Relaxed surfaces of LiCu5Ta2Te8 (P-4m2)

Miller indices refer to the conventional cell with roughly a = 8.3 Å, c = 6.5 Å. A slab's termination, or an adsorbate's site, needn't be the most stable one. Unless it was free, the lattice is the bulk crystal's, which may come from another functional.

A (001) slab (10 Cu, 2 Li, 4 Ta and 16 Te atoms), relaxed in r2SCAN:
32
Lattice="8.3274 0 0 0 8.3274 0 0 0 24.6394" pbc="T T F"
Te 0 2.135 7.476
Te 4.164 2.104 7.451
Te 0 6.192 7.476
Te 4.164 6.224 7.451
Ta 4.164 0 9.047
Li 0 0 9.111
Cu 2.104 2.104 9.102
Cu 6.223 2.104 9.102
Ta 0 4.164 9.136
Cu 4.164 4.164 9.108
Cu 2.104 6.224 9.102
Cu 6.223 6.224 9.102
Te 2.149 0 10.728
Te 6.178 0 10.728
Te 2.092 4.164 10.75
Te 6.235 4.164 10.75
Te 0 2.149 13.911
Te 4.164 2.092 13.889
Te 0 6.178 13.911
Te 4.164 6.235 13.889
Li 0 0 15.529
Ta 4.164 0 15.504
Cu 2.104 2.104 15.537
Cu 6.224 2.104 15.537
Cu 4.164 4.164 15.532
Cu 2.104 6.223 15.537
Cu 6.224 6.223 15.537
Ta 0 4.164 15.592
Te 2.135 0 17.164
Te 6.192 0 17.164
Te 2.104 4.164 17.188
Te 6.224 4.164 17.188
